Relaxed structures: Fm-3m PbS(110) on Cmcm InVO4(001)

4 cells of PbS(110) on 4 of InVO4(001), with [1-11] along [1-10]; the film is strained by +0.5% and −3.2% in the plane and +0.5% along its normal. The learned potential PET-MAD placed the film on the substrate, for up to three pairs of terminations. DFT then relaxed up to 6 Å on each side of the interface, with the rest of the substrate held and the rest of the film rigid, and the same atoms of each slab alone.

The strained slab of Fm-3m PbS(110) alone (44 Pb and 44 S atoms), relaxed in r2SCAN+rVV10:
88
Lattice="-10.2185 0 0 3.745 -9.5075 0 0 0 34.56" pbc="T T F"
Pb -0.488 -8.471 6.797
Pb -3.862 -5.922 6.796
Pb -7.47 -3.717 6.798
Pb -0.626 -1.168 6.796
S -5.551 -8.4 6.944
S 1.2 -5.989 6.944
S -2.314 -3.646 6.943
S -5.781 -1.235 6.945
S -2.176 -7.196 8.62
S -5.665 -4.82 8.62
S -9.157 -2.441 8.62
S -2.429 -0.066 8.62
Pb -7.285 -7.196 8.765
Pb -0.558 -4.819 8.764
Pb -4.048 -2.443 8.765
Pb -7.54 -0.065 8.765
Pb -0.423 -8.373 11.037
Pb -3.93 -6.02 11.037
Pb -7.404 -3.619 11.036
Pb -0.694 -1.266 11.037
S -5.529 -8.369 11.097
S 1.178 -6.023 11.098
S -2.292 -3.615 11.097
S -5.804 -1.27 11.097
Pb -7.284 -7.196 13.061
S -2.175 -7.196 13.061
S -5.665 -4.819 13.061
Pb -0.556 -4.819 13.061
S -9.156 -2.442 13.061
Pb -4.047 -2.442 13.061
Pb -7.538 -0.065 13.061
S -2.429 -0.065 13.061
S -5.538 -8.384 15.173
Pb -0.429 -8.384 15.173
Pb -3.92 -6.007 15.173
S 1.189 -6.007 15.173
Pb -7.411 -3.63 15.173
S -2.302 -3.63 15.173
S -5.792 -1.254 15.173
Pb -0.683 -1.254 15.173
Pb -7.284 -7.196 17.284
S -2.175 -7.196 17.284
S -5.665 -4.819 17.284
Pb -0.556 -4.819 17.284
S -9.156 -2.442 17.284
Pb -4.047 -2.442 17.284
Pb -7.538 -0.065 17.284
S -2.429 -0.065 17.284
S -5.538 -8.384 19.396
Pb -0.429 -8.384 19.396
Pb -3.92 -6.007 19.396
S 1.189 -6.007 19.396
Pb -7.411 -3.63 19.396
S -2.302 -3.63 19.396
S -5.792 -1.254 19.396
Pb -0.683 -1.254 19.396
Pb -7.284 -7.196 21.507
S -2.175 -7.196 21.507
S -5.665 -4.819 21.507
Pb -0.556 -4.819 21.507
S -9.156 -2.442 21.507
Pb -4.047 -2.442 21.507
Pb -7.538 -0.065 21.507
S -2.429 -0.065 21.507
S -5.536 -8.38 23.494
Pb -0.434 -8.387 23.527
Pb -3.925 -6.01 23.527
S 1.191 -6.003 23.494
Pb -7.415 -3.633 23.527
S -2.3 -3.627 23.494
Pb -0.688 -1.256 23.527
S -5.79 -1.25 23.494
Pb -7.286 -7.193 25.844
Pb -0.558 -4.816 25.844
Pb -4.049 -2.439 25.844
Pb -7.54 -0.063 25.844
S -2.173 -7.198 25.936
S -5.664 -4.822 25.936
S -9.155 -2.445 25.936
S -2.427 -0.068 25.936
S -5.552 -8.398 27.675
S 1.176 -6.021 27.675
S -2.315 -3.644 27.675
S -5.806 -1.267 27.675
Pb -0.412 -8.36 27.769
Pb -3.902 -5.983 27.769
Pb -7.393 -3.606 27.769
Pb -0.666 -1.229 27.769
